Relaxed structures from a DFT study of a free-standing (100) film of 8 cation layers cut from tetragonal (P42/nmc) Hf0.5Zr0.5O2; indexed on a 3.6 × 3.6 × 5.2 Å cell, Hf and Zr in alternate planes, with 5 H2O taken up on each face per 37 Å² cell

They can include metastable forms, forms that only their symmetry keeps from distorting, and reference structures, such as a clean host or a free molecule. Many lattices were held, and may come from another functional. Learned potentials proposed many of the starting structures, and made any amorphous part.

A film (20 H, 8 Hf, 42 O and 8 Zr atoms), relaxed in r2SCAN+rVV10:
78
Lattice="5.1805 0 0 0 7.1601 0 0 0 35.9" pbc="T T F"
H 3.518 0.947 6.995
O 3.962 0.674 7.8
H 4.344 1.492 8.2
H 4.696 6.227 8.539
H 0.174 3.57 8.989
H 2.785 0.081 9.129
O 0.012 5.585 9.07
O 4.811 2.787 9.187
H 0.851 6.057 9.296
H 3.286 3.537 9.401
H 2.507 4.923 9.59
O 2.411 3.937 9.654
O 2.332 6.725 9.818
H 5.174 2.409 10.023
H 4.471 5.165 10.736
O 0.997 1.874 11.5
O 3.52 1.814 11.641
O 4.077 4.892 11.588
Hf 2.186 0.202 11.774
Zr 2.28 3.564 11.898
O 1.422 5.427 11.932
Hf 4.82 1.811 13.208
O 3.525 7.031 13.322
Zr 5.078 5.39 13.437
O 0.901 0.184 13.482
O 0.885 3.457 13.533
O 3.491 3.581 13.558
O 1.438 5.395 15.141
O 4.184 1.643 15.173
Zr 2.565 0.02 15.298
O 4.041 5.4 15.293
Hf 2.481 3.638 15.363
O 1.642 1.811 15.507
Zr 0.002 1.78 16.986
O 3.624 3.543 17.036
Hf 5.119 5.394 17.038
O 3.622 0.011 17.086
O 1.013 3.659 17.055
O 1.038 7.102 17.053
O 1.548 1.78 18.82
O 4.152 1.796 18.848
O 4.146 5.357 18.835
Hf 2.599 0.013 18.884
Zr 2.603 3.574 18.89
O 1.576 5.387 18.896
O 1.081 0.02 20.643
O 3.678 0.012 20.632
Hf 0.029 1.79 20.594
O 1.065 3.56 20.607
Zr 0.056 5.368 20.601
O 3.667 3.575 20.661
O 1.666 1.799 22.369
O 1.642 5.352 22.371
O 4.203 5.386 22.45
O 4.208 1.798 22.454
Hf 2.711 3.578 22.513
Zr 2.689 7.148 22.482
Zr 0.249 1.785 24.111
O 1.251 3.575 24.069
Hf 0.235 5.353 24.121
O 1.23 7.153 24.082
O 3.861 3.626 24.312
O 3.861 7.108 24.368
H 3.316 0.116 25.171
H 3.379 3.699 25.189
O 0.352 5.158 26.119
O 0.128 1.896 26.162
H 0.173 2.805 26.491
H 1.804 4.333 26.516
H 1.676 1.19 26.611
O 2.615 0.879 26.663
H 3.155 1.684 26.725
O 2.675 3.885 26.67
H 5.061 5.626 26.828
H 3.154 4.507 27.243
H 3.282 6.857 27.632
O 3.767 6.1 28.05
H 4.071 6.409 28.905

A film (20 H, 8 Hf, 42 O and 8 Zr atoms), relaxed in r2SCAN+rVV10:
78
Lattice="5.1805 0 0 0 7.1601 0 0 0 35.9" pbc="T T F"
H 3.714 6.113 7.002
O 4.017 6.422 7.858
H 4.506 5.666 8.273
H 4.63 0.856 8.659
H 2.721 6.897 9.079
O 5.109 1.48 9.231
H 4.641 3.677 9.176
O 5.179 4.483 9.235
H 0.938 4.175 9.284
H 0.8 1.033 9.385
H 2.446 2.555 9.411
O 2.49 3.465 9.738
O 2.247 0.206 9.786
H 4.408 1.66 10.718
H 4.473 5.257 10.734
O 3.925 5.423 11.534
O 3.926 1.73 11.595
Hf 2.366 0.014 11.784
O 1.355 1.798 11.836
Zr 2.359 3.581 11.786
O 1.375 5.367 11.823
Hf 5.073 1.79 13.398
O 3.577 3.567 13.445
Zr 5.094 5.38 13.425
O 0.956 0.014 13.519
O 3.578 7.134 13.459
O 0.944 3.568 13.551
O 4.111 1.79 15.244
O 1.533 1.792 15.294
Hf 2.553 3.578 15.298
O 4.1 5.342 15.271
O 1.513 5.362 15.263
Zr 2.551 7.158 15.303
Zr 5.17 1.786 17.022
O 1.033 3.588 17.048
Hf 5.166 5.361 17.028
O 3.618 3.571 17.054
O 1.024 7.14 17.054
O 3.619 7.152 17.068
O 4.154 1.785 18.848
O 1.568 5.375 18.848
O 4.153 5.365 18.833
O 1.558 1.768 18.853
Zr 2.603 3.569 18.88
Hf 2.606 7.154 18.874
O 3.672 0.013 20.63
Hf 0.04 1.778 20.603
O 1.06 3.564 20.608
Zr 0.042 5.358 20.599
O 1.079 7.154 20.638
O 3.663 3.567 20.657
O 1.65 1.788 22.351
O 1.638 5.342 22.382
O 4.196 5.383 22.443
O 4.197 1.79 22.456
Hf 2.7 3.566 22.504
Zr 2.681 7.137 22.477
Zr 0.235 1.775 24.115
O 1.239 3.558 24.066
Hf 0.228 5.342 24.116
O 1.219 7.149 24.079
O 3.848 3.627 24.305
O 3.85 7.094 24.367
H 3.3 0.1 25.166
H 3.367 3.699 25.182
O 0.345 5.148 26.115
O 0.103 1.894 26.162
H 0.147 2.805 26.487
H 1.794 4.328 26.513
H 1.658 1.189 26.614
O 2.596 0.877 26.661
H 3.138 1.681 26.72
O 2.667 3.882 26.664
H 5.054 5.621 26.821
H 3.145 4.505 27.236
H 3.269 6.856 27.626
O 3.758 6.101 28.042
H 4.061 6.411 28.898

A film (20 H, 8 Hf, 42 O and 8 Zr atoms), relaxed in r2SCAN+rVV10:
78
Lattice="5.1805 0 0 0 7.1601 0 0 0 35.9" pbc="T T F"
H 3.686 2.564 6.987
O 3.979 2.875 7.846
H 4.462 2.118 8.269
H 4.58 4.478 8.632
H 2.673 3.346 9.041
H 4.635 0.103 9.142
O 5.131 0.933 9.224
O 5.057 5.109 9.197
H 0.9 0.656 9.309
H 0.747 4.664 9.353
H 2.383 6.201 9.405
O 2.189 3.797 9.755
O 2.415 7.101 9.757
H 4.413 1.622 10.711
H 4.347 5.302 10.71
O 3.873 1.788 11.521
O 3.869 5.38 11.583
Hf 2.326 0.011 11.796
O 1.309 1.771 11.794
Zr 2.291 3.599 11.763
O 1.311 5.408 11.835
O 3.544 0.021 13.438
Hf 5.016 1.799 13.364
O 3.515 3.539 13.444
Zr 5.048 5.386 13.414
O 0.884 3.568 13.491
O 0.915 0.031 13.555
O 4.098 1.791 15.237
O 1.481 5.342 15.248
Zr 2.505 0.007 15.305
O 1.515 1.823 15.305
Hf 2.548 3.582 15.307
O 4.058 5.368 15.262
Zr 5.158 1.8 17.003
O 3.611 3.577 17.046
Hf 5.153 5.357 17.007
O 0.995 7.141 16.989
O 3.605 0.016 17.067
O 1.031 3.597 17.092
O 1.574 1.709 18.841
O 4.145 5.359 18.814
O 4.144 1.832 18.865
Zr 2.585 3.592 18.916
O 1.549 5.433 18.851
Hf 2.651 7.138 18.873
O 0.954 3.559 20.395
Hf 0.111 1.733 20.535
Zr 0.03 5.351 20.598
O 3.738 7.132 20.609
O 3.592 3.728 20.727
O 1.158 7.138 20.763
O 4.289 1.789 22.345
O 1.715 1.914 22.372
O 1.699 5.187 22.42
Zr 2.702 7.142 22.469
O 4.256 5.5 22.579
Hf 2.961 3.561 22.695
Zr 0.321 1.808 24.004
O 1.181 7.105 23.972
Hf 0.415 5.17 24.128
O 3.708 0.476 24.316
O 4.262 3.557 24.262
O 1.604 3.497 24.403
H 3.314 0.205 25.169
H 2.615 2.96 25.883
O 0.275 5.805 26.086
O 0.197 1.432 26.249
H 0.101 0.446 26.312
H 4.503 1.832 26.504
H 1.756 6.472 26.609
O 2.977 2.582 26.719
H 5.005 5.288 26.775
O 2.595 6.945 26.837
H 2.436 1.797 26.916
H 3.092 6.302 27.366
H 3.445 3.876 27.704
O 3.828 4.695 28.103
H 4.265 4.425 28.913
